Relaxed point defects in In3NaSe3 (Pnnm)

Each is one defect in a periodic cell, named by the atoms that it adds and removes. Nearby atoms may have rearranged, and its site needn't be the most stable one. Unless it was free, the lattice is the bulk crystal's, which may come from another functional.

One interstitial Se atom (In36Na12Se37, charge +4), relaxed in r2SCAN+rVV10:
85
Lattice="0 0 -12.164 0 -12.324 0 -14.9519 0 0" pbc="T T T"
In -2.46 -5.196 -12.161
Na -8.761 -7.568 -12.145
Na -6.292 -4.774 -12.084
Se -1.235 -1.542 -12.131
In -14.442 -7.935 -11.938
In -11.834 -10.425 -10.18
Se -10.978 -7.921 -10.204
Se -6.028 -7.914 -10.231
Se -4.021 -4.515 -10.159
In -7.878 -1.845 -10.157
In -10.209 -0.379 -10.174
Na -1.227 -10.946 -10.141
In -7.102 -10.555 -10.144
Se -1.367 -8.017 -10.121
Se -8.766 -4.462 -10.142
Se -13.524 -4.263 -10.095
In -3.115 -1.982 -10.112
Na -13.702 -1.35 -10.059
In -4.822 -12.11 -10.041
Se -13.698 -10.618 -8.158
In -14.515 -8.015 -8.193
In -12.197 -6.529 -8.16
Se -3.418 -10.685 -8.124
Se -8.754 -10.326 -8.146
In -4.185 -8.171 -8.147
Na -8.886 -7.479 -8.139
In -2.626 -5.846 -8.087
Na -6.281 -4.782 -8.088
In -0.317 -4.333 -8.127
In -10.631 -4.213 -8.122
Se -6.202 -1.941 -8.131
Se -1.254 -1.779 -8.117
Se -11.491 -1.728 -8.138
In -4.832 -12.109 -6.191
Se -1.312 -8.058 -6.217
Se -13.523 -4.264 -6.165
Na -13.7 -1.36 -6.209
Na -1.235 -10.985 -6.111
In -7.116 -10.556 -6.14
In -11.827 -10.421 -6.13
Se -10.999 -7.911 -6.094
Se -6.054 -7.92 -6.071
Se -8.761 -4.464 -6.105
In -3.111 -1.97 -6.123
In -7.881 -1.844 -6.11
In -10.212 -0.38 -6.112
Se -4.018 -4.506 -6.046
In -14.382 -7.949 -4.422
Na -8.767 -7.577 -4.18
Se -3.455 -10.965 -4.067
Se -13.721 -10.544 -4.069
Se -8.76 -10.423 -4.106
In -4.585 -8.695 -4.087
Na -6.29 -4.734 -4.085
In -10.548 -4.147 -4.078
In -0.063 -3.966 -4.095
Se -6.225 -1.899 -4.075
Se -11.531 -1.715 -4.103
Se -1.234 -1.5 -4.096
In -12.115 -6.43 -4.01
In -2.477 -5.129 -4.013
Se -2.165 -7.7 -3.343
Na -1.224 -10.802 -2.053
In -7.189 -10.638 -2.054
In -11.821 -10.381 -2.066
Se -6.083 -7.976 -2.055
Se -10.897 -7.905 -2.062
Se -13.438 -4.14 -2.055
Na -13.698 -1.21 -2.051
In -10.242 -0.382 -2.055
In -4.934 -12.221 -2.036
Se -8.762 -4.456 -2.04
Se -4.041 -4.397 -2.005
In -7.904 -1.861 -2.044
In -3.026 -1.884 -2.027
Se -2.161 -7.719 -0.922
Se -13.736 -10.532 -0.075
In -12.117 -6.459 -0.09
Se -3.438 -10.981 -0.012
Se -8.754 -10.419 -0.001
In -4.55 -8.704 -0.043
In -10.566 -4.16 -0.001
In -0.058 -3.996 -0.006
Se -6.219 -1.928 -0.025
Se -11.533 -1.719 -0.006

One interstitial Se atom (In36Na12Se37, charge -2), loosely relaxed in r2SCAN+rVV10:
85
Lattice="0 0 -12.164 0 -12.324 0 -14.9519 0 0" pbc="T T T"
Na -6.282 -4.764 -12.157
In -10.656 -4.263 -12.154
Se -14.386 -11.054 -12.126
Se -11.464 -1.738 -12.142
Na -8.573 -7.614 -12.039
In -12.231 -6.602 -11.975
In -4.745 -11.981 -10.299
In -11.673 -10.29 -10.199
Se -6.198 -7.885 -10.2
Se -1.212 -7.873 -10.182
Se -4.084 -4.409 -10.176
Se -13.694 -4.229 -10.176
In -3.143 -1.939 -10.169
In -7.898 -1.824 -10.161
Na -13.805 -1.196 -10.245
Na -1.341 -10.76 -10.134
In -7.055 -10.51 -10.139
Se -8.729 -4.446 -10.127
Se -10.701 -7.763 -9.953
In -10.247 -0.372 -10.012
Se -13.579 -10.5 -8.315
Se -3.521 -10.525 -8.25
In -4.317 -8.01 -8.183
In -14.5 -7.933 -8.17
In -0.387 -4.266 -8.154
Se -1.3 -1.671 -8.153
Se -8.688 -10.436 -8.121
In -2.721 -5.715 -8.137
Na -6.248 -4.67 -8.138
In -10.588 -4.264 -8.11
Se -11.59 -1.823 -8.101
Se -6.201 -1.821 -8.138
Na -8.611 -7.554 -7.936
In -12.12 -6.58 -7.932
Na -1.411 -10.651 -6.448
In -4.705 -11.966 -6.192
Se -1.281 -7.771 -6.184
In -6.992 -10.472 -6.134
Se -6.132 -7.85 -6.116
Se -8.658 -4.521 -6.14
Se -4.041 -4.385 -6.107
Se -13.74 -4.283 -6.094
In -3.089 -1.909 -6.087
In -7.902 -1.832 -6.137
In -12.007 -10.538 -5.997
Se -10.882 -8.108 -6.005
In -10.306 -0.456 -6.047
Na -13.802 -1.381 -5.935
Se -14.318 -10.776 -4.667
Se -3.38 -10.553 -4.171
In -14.574 -8.167 -4.157
Se -6.177 -1.911 -4.151
Se -8.631 -10.511 -4.142
In -4.265 -8.079 -4.092
In -2.733 -5.752 -4.067
Na -6.267 -4.788 -4.122
In -10.573 -4.457 -4.15
Se -11.465 -2.027 -4.101
Na -8.647 -7.676 -4.022
In -12.178 -6.749 -3.971
In -0.382 -4.339 -4.029
Se -1.323 -1.775 -4.036
Se -11.804 -11.277 -2.828
Na -1.201 -10.878 -2.198
In -6.983 -10.528 -2.152
In -4.655 -11.959 -2.144
Se -1.189 -7.975 -2.053
Se -6.163 -7.9 -2.107
In -7.752 -1.999 -2.09
In -10.099 -0.655 -2.065
Se -8.726 -4.53 -2.032
Se -4.123 -4.451 -2.047
Se -13.661 -4.251 -2.036
In -3.173 -1.99 -2.039
Se -10.642 -7.614 -1.901
Na -13.631 -1.131 -1.938
In -11.439 -9.887 -0.751
Se -8.619 -10.557 -0.11
Se -3.44 -10.552 -0.088
In -4.347 -8.087 -0.063
In -14.49 -8.387 -0.015
In -2.727 -5.815 -0.023
In -0.389 -4.383 -0.042
Se -6.189 -1.896 -0.011
Se -1.365 -1.853 -0.04

One interstitial Se atom (In36Na12Se37, charge -4), loosely relaxed in r2SCAN+rVV10:
85
Lattice="0 0 -12.164 0 -12.324 0 -14.9519 0 0" pbc="T T T"
Se -8.674 -10.374 -12.161
In -2.705 -5.663 -12.155
Se -13.373 -10.468 -12.119
Se -3.464 -10.505 -12.133
Na -8.552 -7.482 -12.128
Na -6.312 -4.601 -12.125
Se -6.183 -1.732 -12.14
In -6.966 -10.362 -10.211
Se -10.802 -7.761 -10.208
Se -6.103 -7.755 -10.185
In -4.779 -11.985 -10.143
Na -1.44 -10.582 -10.115
Se -1.046 -7.778 -10.109
Se -8.669 -4.358 -10.104
Se -4.023 -4.359 -10.117
Se -13.745 -4.212 -10.115
In -3.085 -1.871 -10.117
In -7.889 -1.711 -10.119
In -10.253 -0.27 -10.145
Na -13.779 -1.262 -10.025
In -11.754 -10.263 -9.699
Se -14.225 -11.029 -8.457
Na -8.524 -7.44 -8.295
Se -3.569 -10.497 -8.14
Se -8.502 -10.338 -8.131
In -14.325 -8.342 -8.079
In -4.335 -7.99 -8.069
In -12.119 -6.53 -8.093
In -2.711 -5.735 -8.103
Na -6.342 -4.539 -8.073
In -10.621 -4.158 -8.057
Se -11.498 -1.676 -8.082
Se -6.17 -1.691 -8.124
In -0.355 -4.337 -8.011
Se -1.378 -1.783 -8.026
In -11.252 -10.018 -6.856
Na -1.364 -11.213 -6.529
Se -1.106 -8.206 -6.097
Se -6.186 -7.745 -6.103
Se -10.423 -7.532 -6.129
Se -4.169 -4.422 -6.123
Se -8.673 -4.295 -6.108
Se -13.64 -4.243 -6.07
In -7.91 -1.694 -6.09
In -4.693 -11.874 -5.964
In -6.979 -10.367 -6.02
In -3.219 -1.944 -5.99
Na -13.791 -1.277 -5.953
In -10.241 -0.185 -6.015
Se -12.588 -9.835 -4.302
Se -3.478 -10.325 -4.054
In -4.218 -7.782 -4.061
In -12.248 -7.126 -4.139
In -14.735 -5.807 -4.083
Na -6.294 -4.593 -4.062
In -10.826 -4.349 -4.058
Se -1.591 -2.702 -4.07
Se -11.486 -1.643 -4.065
Se -0.468 -12.087 -3.96
Se -8.671 -10.317 -4.034
In -0.216 -9.531 -4.032
Na -8.503 -7.431 -3.966
In -2.571 -5.384 -4.029
Se -6.182 -1.741 -4.047
Na -13.803 -1.47 -2.281
In -4.652 -11.843 -2.105
In -3.139 -1.879 -2.119
In -7.004 -10.405 -2.025
Se -1.125 -8.199 -1.978
Se -6.159 -7.774 -1.978
Se -10.667 -7.708 -1.961
Se -8.614 -4.391 -1.96
Se -4.139 -4.368 -1.957
Se -13.651 -4.3 -2.029
In -7.843 -1.784 -2.014
In -10.217 -0.39 -2.045
In -11.451 -10.238 -1.854
Na -1.068 -11.153 -1.364
In -4.232 -7.989 -0.061
In -12.156 -6.333 -0.061
In -0.343 -4.258 -0.053
In -14.366 -7.972 -0.007
In -10.491 -4.123 0
Se -11.547 -1.684 0.001
Se -1.291 -1.66 -0.019

One interstitial Se atom (In36Na12Se37, charge +1, atomic moments summing to 0.6 μB), loosely relaxed in r2SCAN+rVV10:
85
Lattice="0 0 -12.164 0 -12.324 0 -14.9519 0 0" pbc="T T T"
Se -3.365 -10.592 -12.159
In -4.233 -8.098 -12.147
In -2.757 -5.745 -12.115
Na -6.228 -4.927 -12.123
In -10.65 -4.261 -12.133
Se -6.094 -2.014 -12.103
Se -11.59 -1.742 -12.068
Se -1.288 -1.721 -12.149
In -7.096 -10.57 -10.179
In -11.745 -10.432 -10.164
Se -6.213 -7.962 -10.223
Se -1.292 -8.045 -10.163
Se -10.868 -7.95 -10.224
Se -13.69 -4.309 -10.16
In -7.843 -1.873 -10.153
In -4.705 -11.938 -10.139
Na -1.241 -10.916 -10.116
Se -8.761 -4.467 -10.149
Se -4.092 -4.379 -10.118
In -3.146 -1.919 -10.122
Na -13.809 -1.442 -9.999
In -10.221 -0.454 -9.912
Se -13.719 -10.623 -8.243
In -4.334 -8.053 -8.212
In -14.572 -8.005 -8.167
Na -8.68 -7.665 -8.196
In -12.19 -6.641 -8.166
In -2.762 -5.763 -8.154
In -0.415 -4.359 -8.15
Se -8.743 -10.523 -8.138
Se -3.427 -10.546 -8.149
Na -6.279 -4.71 -8.062
In -10.593 -4.352 -8.109
Se -11.568 -1.885 -8.067
Se -6.27 -1.839 -8.066
Se -1.281 -1.736 -8.108
In -11.913 -10.512 -6.17
In -6.99 -10.457 -6.205
Se -1.351 -7.965 -6.198
Se -6.13 -7.832 -6.202
In -4.684 -11.935 -6.111
Na -1.29 -10.828 -6.131
Se -10.944 -8.042 -6.135
Se -13.732 -4.379 -6.121
Se -8.775 -4.44 -6.056
Se -4.04 -4.391 -6.113
In -3.126 -1.923 -6.084
In -7.942 -1.776 -6.057
Na -13.793 -1.54 -5.977
In -10.404 -0.539 -5.964
Se -13.918 -10.555 -4.192
In -14.706 -7.915 -4.157
Na -8.848 -6.998 -4.228
In -12.303 -6.583 -4.22
Se -3.445 -10.553 -4.071
Se -8.33 -9.75 -4.085
In -4.333 -8.065 -4.114
In -2.77 -5.754 -4.062
Na -6.173 -4.714 -4.132
In -0.405 -4.356 -4.061
In -10.743 -4.287 -4.11
Se -6.213 -1.848 -4.084
Se -11.623 -1.896 -3.978
Se -1.297 -1.753 -4.048
Se -10.418 -11.377 -3.252
In -12.262 -10.009 -2.175
Na -1.261 -10.894 -2.087
Se -11.008 -7.77 -2.067
In -4.687 -11.978 -2.003
In -6.922 -10.398 -2.002
Se -1.293 -8.021 -2.044
Se -6.052 -7.822 -1.958
Se -8.817 -4.656 -2.045
Se -4.067 -4.41 -2.03
Se -13.714 -4.346 -2.024
In -7.679 -2.186 -1.996
In -3.121 -1.953 -2.014
Na -13.719 -1.476 -1.981
In -9.728 -0.571 -1.32
Na -8.711 -7.621 -0.173
Se -13.631 -10.636 -0.057
Se -8.767 -10.539 -0.095
In -14.614 -7.968 -0.006
In -12.287 -6.512 0.001
In -0.415 -4.327 -0.002

One interstitial Se atom (In36Na12Se37, charge +3, atomic moments summing to 0.6 μB), relaxed in r2SCAN+rVV10:
85
Lattice="0 0 -12.164 0 -12.324 0 -14.9519 0 0" pbc="T T T"
Se -3.55 -10.746 -12.15
Se -8.785 -10.451 -12.16
Na -8.711 -7.601 -12.15
In -0.122 -4.022 -12.156
In -14.383 -7.933 -12.056
In -2.501 -5.313 -12.148
Na -6.288 -4.768 -12.089
Se -1.224 -1.524 -12.13
In -4.527 -8.282 -11.996
Na -1.264 -10.893 -10.198
In -11.8 -10.437 -10.181
Se -1.319 -7.978 -10.216
Se -10.898 -7.947 -10.189
Se -4.043 -4.477 -10.161
Se -8.75 -4.437 -10.158
In -7.857 -1.838 -10.151
In -10.202 -0.402 -10.175
In -4.819 -12.031 -10.1
In -7.161 -10.558 -10.1
Se -13.539 -4.258 -10.102
In -3.142 -1.94 -10.131
Na -13.702 -1.349 -10.065
Se -6.353 -7.905 -9.952
In -14.47 -8.031 -8.289
Se -13.677 -10.64 -8.178
In -12.151 -6.559 -8.169
Se -3.433 -10.655 -8.137
Se -8.833 -10.466 -8.084
In -4.293 -8.16 -8.144
Na -8.794 -7.604 -8.123
In -2.639 -5.889 -8.131
Na -6.301 -4.842 -8.113
In -0.342 -4.349 -8.147
In -10.601 -4.237 -8.131
Se -6.195 -1.969 -8.121
Se -11.479 -1.752 -8.139
Se -1.263 -1.782 -8.135
Se -1.261 -8.06 -6.343
In -4.82 -12.108 -6.203
Se -13.545 -4.278 -6.179
Na -13.701 -1.378 -6.227
Na -1.231 -10.954 -6.135
In -7.123 -10.585 -6.122
In -11.843 -10.447 -6.105
Se -10.972 -7.937 -6.082
Se -8.757 -4.492 -6.094
Se -4.015 -4.51 -6.07
In -3.107 -1.973 -6.136
In -7.87 -1.882 -6.094
In -10.203 -0.405 -6.109
Se -6.062 -7.936 -6.019
In -14.397 -7.926 -4.485
Se -3.443 -10.956 -4.068
Se -13.759 -10.528 -4.057
Se -8.761 -10.459 -4.088
Na -8.709 -7.6 -4.123
Na -6.281 -4.779 -4.078
In -10.559 -4.174 -4.07
In -0.065 -3.957 -4.09
Se -6.197 -1.912 -4.072
Se -11.542 -1.742 -4.099
Se -1.237 -1.482 -4.101
In -4.623 -8.707 -4.002
In -12.104 -6.47 -4.013
In -2.482 -5.112 -4.032
Se -2.14 -7.7 -3.462
In -11.828 -10.393 -2.079
Se -10.874 -7.922 -2.061
In -7.89 -1.852 -2.062
In -10.238 -0.389 -2.07
In -4.9 -12.133 -1.95
Na -1.259 -10.822 -1.996
In -7.174 -10.586 -2.024
Se -6.165 -7.922 -2.047
Se -8.75 -4.45 -2.043
Se -4.021 -4.377 -2.002
Se -13.468 -4.147 -2.033
In -3.03 -1.848 -2.011
Na -13.706 -1.216 -2.046
Se -1.935 -7.788 -1.08
Se -13.699 -10.547 -0.06
In -12.061 -6.477 -0.051
In -10.553 -4.159 -0.008
Se -6.211 -1.906 -0.035
Se -11.528 -1.721 -0.013

One interstitial Se atom (In36Na12Se37, charge -1, atomic moments summing to 0.6 μB), loosely relaxed in r2SCAN+rVV10:
85
Lattice="0 0 -12.164 0 -12.324 0 -14.9519 0 0" pbc="T T T"
In -14.551 -8.044 -12.163
Na -6.276 -4.763 -12.16
In -10.597 -4.226 -12.157
Na -8.588 -7.652 -12.051
Se -13.999 -10.677 -11.99
In -12.249 -6.464 -12.019
In -4.717 -11.946 -10.271
Se -6.198 -7.883 -10.204
Se -4.076 -4.37 -10.17
Se -13.703 -4.257 -10.173
In -3.124 -1.907 -10.175
In -7.883 -1.813 -10.161
Na -13.764 -1.342 -10.221
Na -1.247 -10.719 -10.122
In -7.044 -10.496 -10.12
In -11.857 -10.407 -10.088
Se -10.861 -7.898 -10.057
Se -1.265 -7.834 -10.139
Se -8.737 -4.44 -10.133
In -10.246 -0.391 -10.107
Se -3.501 -10.504 -8.242
In -4.339 -8 -8.166
Se -11.57 -1.836 -8.152
Se -1.286 -1.691 -8.156
Se -13.661 -10.561 -8.145
Se -8.709 -10.469 -8.127
In -14.544 -7.967 -8.13
In -2.742 -5.714 -8.13
Na -6.258 -4.673 -8.134
In -10.61 -4.302 -8.12
In -0.396 -4.303 -8.145
Se -6.207 -1.816 -8.148
Na -8.695 -7.597 -7.991
In -12.152 -6.632 -7.964
Na -1.408 -10.692 -6.416
In -4.685 -11.932 -6.173
Se -1.327 -7.793 -6.164
Se -8.68 -4.524 -6.156
In -7.007 -10.494 -6.135
Se -6.171 -7.869 -6.12
Se -4.058 -4.369 -6.112
Se -13.723 -4.319 -6.105
In -3.104 -1.9 -6.103
In -7.893 -1.838 -6.136
Na -13.817 -1.392 -6.051
In -10.298 -0.475 -6.113
Se -10.914 -8.143 -6
In -12.011 -10.582 -5.822
Se -14.372 -10.776 -4.556
Se -11.462 -2.071 -4.164
Se -6.156 -1.909 -4.162
Se -8.62 -10.551 -4.12
Se -3.374 -10.538 -4.138
In -14.622 -8.159 -4.139
In -4.299 -8.074 -4.098
In -2.755 -5.75 -4.079
Na -6.269 -4.789 -4.137
In -10.56 -4.496 -4.148
In -0.39 -4.369 -4.053
Se -1.309 -1.796 -4.065
Na -8.672 -7.716 -4.022
In -12.223 -6.75 -4.011
Se -11.796 -11.321 -2.832
In -10.08 -0.732 -2.189
In -4.623 -11.935 -2.11
Na -1.125 -10.834 -2.091
In -6.964 -10.537 -2.142
Se -6.155 -7.911 -2.075
In -7.707 -2.004 -2.095
In -3.14 -1.96 -2.062
Na -13.599 -1.276 -2.115
Se -1.248 -7.952 -2.042
Se -8.719 -4.532 -2.034
Se -4.109 -4.413 -2.049
Se -13.675 -4.26 -2.049
Se -10.708 -7.621 -1.889
In -11.285 -9.928 -0.794
Se -8.612 -10.605 -0.098
Se -3.379 -10.544 -0.063
In -4.3 -8.07 -0.054
In -2.748 -5.743 -0.015
In -0.397 -4.317 -0.048
Se -6.185 -1.886 -0.005
Se -11.469 -1.736 -0.043
Se -1.306 -1.741 -0.047

Na in place of one In atom (In35Na13Se36, charge +2), loosely relaxed in r2SCAN+rVV10:
84
Lattice="0 0 -12.164 0 -12.324 0 -14.9519 0 0" pbc="T T T"
Se -3.301 -10.875 -12.157
In -14.565 -8.015 -12.161
Na -6.113 -4.771 -12.155
Se -1.325 -1.54 -12.157
Na -2.039 -5.448 -12.133
Se -5.963 -7.918 -10.257
Se -1.426 -7.921 -10.268
In -7.034 -10.512 -10.172
In -11.837 -10.406 -10.151
Se -3.958 -4.507 -10.197
In -7.955 -1.877 -10.186
In -4.753 -12.051 -10.06
Na -1.215 -10.823 -10.118
Se -10.901 -7.945 -10.148
Se -8.825 -4.478 -10.146
In -3.186 -2.035 -10.071
In -10.29 -0.405 -10.097
Se -13.745 -4.397 -10.043
Na -13.787 -1.201 -9.661
Se -13.749 -10.597 -8.166
In -14.683 -7.956 -8.159
Na -6.202 -4.666 -8.202
Se -6.303 -1.829 -8.151
Se -3.4 -10.617 -8.108
Se -8.702 -10.458 -8.149
In -4.289 -8.135 -8.072
In -12.251 -6.604 -8.148
In -2.834 -5.769 -8.09
In -10.652 -4.3 -8.089
Se -11.523 -1.798 -8.063
Se -1.322 -1.758 -8.067
Na -8.755 -7.596 -8.042
In -0.498 -4.358 -8.033
In -4.731 -11.938 -6.065
Na -1.219 -10.945 -6.074
In -11.933 -10.458 -6.083
In -7.087 -10.533 -6.08
Se -1.315 -8.061 -6.082
Se -11.034 -7.972 -6.094
Se -6.187 -7.936 -6.091
Se -8.788 -4.46 -6.08
Se -13.7 -4.43 -6.091
Se -4.142 -4.402 -6.068
In -3.213 -1.941 -6.078
In -7.914 -1.846 -6.092
Na -13.755 -1.582 -6.088
In -10.225 -0.36 -6.099
Na -8.745 -7.592 -4.159
In -4.274 -8.125 -4.122
In -12.247 -6.598 -4.051
In -10.662 -4.286 -4.073
In -0.479 -4.347 -4.126
Se -11.518 -1.779 -4.126
Se -1.309 -1.747 -4.095
Se -13.748 -10.586 -4.004
Se -3.39 -10.611 -4.042
Se -8.714 -10.448 -4.019
In -14.687 -7.936 -4.006
In -2.822 -5.753 -4.049
Se -6.311 -1.809 -4.025
Na -6.179 -4.646 -3.913
Na -13.765 -1.141 -2.514
Se -13.674 -4.346 -2.167
In -4.757 -12.049 -2.088
In -3.174 -2.024 -2.088
In -10.287 -0.386 -2.088
Na -1.211 -10.809 -2.023
In -7.034 -10.501 -2.002
In -11.837 -10.39 -2.022
Se -10.897 -7.932 -2.045
Se -8.83 -4.468 -2.024
In -7.962 -1.869 -1.989
Se -5.961 -7.911 -1.942
Se -1.431 -7.889 -1.882
Se -3.93 -4.5 -1.935
Se -13.69 -10.596 -0.009
Se -8.708 -10.43 -0.004
In -4.188 -8.483 -0.02
Na -8.663 -7.573 -0.017
In -12.222 -6.593 -0.013
In -10.652 -4.291 -0.001
In -14.268 -3.167 -0.018
Se -6.271 -1.893 -0.01
Se -11.763 -1.82 -0.007

Na in place of one In atom (In35Na13Se36, charge -2), relaxed in r2SCAN+rVV10:
84
Lattice="0 0 -12.164 0 -12.324 0 -14.9519 0 0" pbc="T T T"
Se -3.219 -10.647 -12.161
In -2.877 -6.057 -12.153
Na -6.159 -4.774 -12.107
In -4.627 -11.846 -10.207
In -11.79 -10.396 -10.169
Se -10.855 -7.924 -10.182
Se -8.776 -4.397 -10.165
In -7.869 -1.798 -10.159
Na -13.76 -1.514 -10.204
In -10.228 -0.384 -10.167
Na -1.168 -10.935 -10.135
In -7.009 -10.407 -10.127
Se -1.22 -8.058 -10.127
Se -13.671 -4.351 -10.148
Se -4.039 -4.332 -10.112
In -3.126 -1.879 -10.134
Se -6.389 -7.743 -9.995
In -4.392 -8.024 -8.188
In -12.176 -6.549 -8.172
Se -13.63 -10.609 -8.127
Se -8.711 -10.553 -8.12
Se -3.388 -10.495 -8.113
In -14.51 -7.999 -8.125
Na -8.663 -7.665 -8.146
In -2.77 -5.737 -8.131
Na -6.238 -4.702 -8.121
In -0.387 -4.351 -8.135
In -10.6 -4.25 -8.12
Se -11.561 -1.777 -8.146
Se -6.24 -1.821 -8.118
Se -1.232 -1.708 -8.104
In -4.664 -11.892 -6.081
Na -1.201 -10.832 -6.074
In -7.042 -10.511 -6.1
In -11.774 -10.421 -6.102
Se -1.199 -7.985 -6.093
Se -10.857 -7.944 -6.12
Se -6.169 -7.898 -6.105
Se -8.743 -4.454 -6.095
Se -4.058 -4.365 -6.077
Se -13.696 -4.349 -6.088
In -3.102 -1.899 -6.091
In -7.885 -1.844 -6.094
Na -13.754 -1.492 -6.108
In -10.235 -0.424 -6.119
Se -13.633 -10.612 -4.078
Se -8.71 -10.556 -4.076
Se -3.386 -10.492 -4.057
In -14.51 -7.998 -4.06
Na -8.657 -7.672 -4.114
In -12.173 -6.55 -4.102
In -10.594 -4.251 -4.053
Se -11.552 -1.776 -4.071
Se -6.236 -1.846 -4.078
Se -1.238 -1.709 -4.071
In -4.398 -8.023 -4.03
In -2.78 -5.735 -3.995
Na -6.264 -4.726 -3.974
In -0.394 -4.353 -4.044
Se -6.408 -7.741 -2.231
In -7.01 -10.409 -2.07
Se -1.225 -8.043 -2.061
Se -10.86 -7.929 -2.058
In -10.219 -0.387 -2.067
Na -1.169 -10.921 -2.018
In -11.79 -10.403 -2.037
Se -13.675 -4.352 -2.037
Se -8.775 -4.401 -2.015
Se -4.056 -4.334 -2.032
In -3.136 -1.882 -2.047
In -7.863 -1.803 -2.035
Na -13.759 -1.51 -2.028
In -4.619 -11.836 -1.947
Na -8.656 -7.608 -0.06
In -12.197 -6.54 -0.058
Se -13.636 -10.574 -0.021
Se -8.669 -10.471 -0.014
Na -4.726 -8.372 -0.043
In -14.56 -7.949 -0.013
In -0.519 -4.452 -0.007
In -10.633 -4.226 -0.004
Se -6.209 -1.86 -0.013
Se -11.554 -1.746 -0.029
Se -1.259 -1.74 -0.009

Na in place of one In atom (In35Na13Se36, charge +1, atomic moments summing to 0.6 μB), loosely relaxed in r2SCAN+rVV10:
84
Lattice="0 0 -12.164 0 -12.324 0 -14.9519 0 0" pbc="T T T"
Se -3.39 -10.692 -12.159
In -14.532 -8.018 -12.162
Na -6.096 -4.781 -12.153
Se -1.309 -1.495 -12.157
Na -2.076 -5.537 -12.134
Na -1.248 -10.823 -10.166
In -7.067 -10.505 -10.157
Se -6.164 -7.898 -10.157
Se -1.32 -7.934 -10.204
Se -8.817 -4.464 -10.151
Se -3.941 -4.487 -10.201
In -7.941 -1.866 -10.182
In -4.739 -11.976 -10.113
In -11.818 -10.414 -10.148
Se -10.873 -7.957 -10.147
Se -13.777 -4.429 -10.053
In -3.213 -1.999 -10.08
In -10.287 -0.42 -10.107
Na -13.801 -1.201 -9.666
Se -13.715 -10.614 -8.15
Na -6.198 -4.675 -8.233
Se -6.286 -1.83 -8.153
Se -3.416 -10.588 -8.111
Se -8.744 -10.535 -8.134
In -4.365 -8.118 -8.104
In -14.615 -7.968 -8.135
Na -8.664 -7.664 -8.118
In -12.199 -6.627 -8.117
In -2.842 -5.787 -8.092
In -10.628 -4.312 -8.091
Se -11.526 -1.819 -8.075
Se -1.339 -1.75 -8.067
In -0.515 -4.355 -8.03
In -4.732 -11.927 -6.068
Na -1.231 -10.906 -6.073
In -7.11 -10.563 -6.081
In -11.88 -10.467 -6.083
Se -10.929 -7.995 -6.097
Se -6.219 -7.96 -6.09
Se -1.275 -8.044 -6.081
Se -8.768 -4.472 -6.081
Se -13.718 -4.401 -6.091
Se -4.156 -4.408 -6.068
In -7.896 -1.872 -6.091
In -3.229 -1.944 -6.076
Na -13.752 -1.562 -6.09
In -10.211 -0.394 -6.108
In -4.358 -8.107 -4.085
Na -8.664 -7.656 -4.083
In -12.196 -6.626 -4.084
In -10.644 -4.299 -4.074
In -0.498 -4.35 -4.129
Se -11.516 -1.798 -4.121
Se -1.323 -1.742 -4.093
Se -13.713 -10.606 -4.017
Se -3.413 -10.579 -4.042
Se -8.751 -10.528 -4.03
In -14.616 -7.958 -4.029
In -2.831 -5.776 -4.045
Se -6.297 -1.821 -4.023
Na -6.184 -4.666 -3.891
Na -13.767 -1.156 -2.503
Se -13.707 -4.375 -2.154
In -3.197 -1.987 -2.082
In -10.278 -0.397 -2.093
In -4.741 -11.974 -2.032
Na -1.249 -10.81 -1.99
In -7.065 -10.496 -2.014
In -11.817 -10.399 -2.02
Se -10.87 -7.945 -2.041
Se -6.164 -7.887 -2.032
Se -1.322 -7.912 -1.952
Se -8.825 -4.459 -2.017
In -7.947 -1.866 -1.99
Se -3.918 -4.478 -1.934
Se -13.67 -10.603 -0.008
Se -8.735 -10.481 -0.004
In -4.219 -8.168 -0.015
Na -8.65 -7.618 -0.011
In -12.197 -6.602 -0.012
In -10.647 -4.29 0.001
In -14.293 -3.175 -0.014
Se -6.261 -1.889 -0.008
Se -11.773 -1.829 -0.008
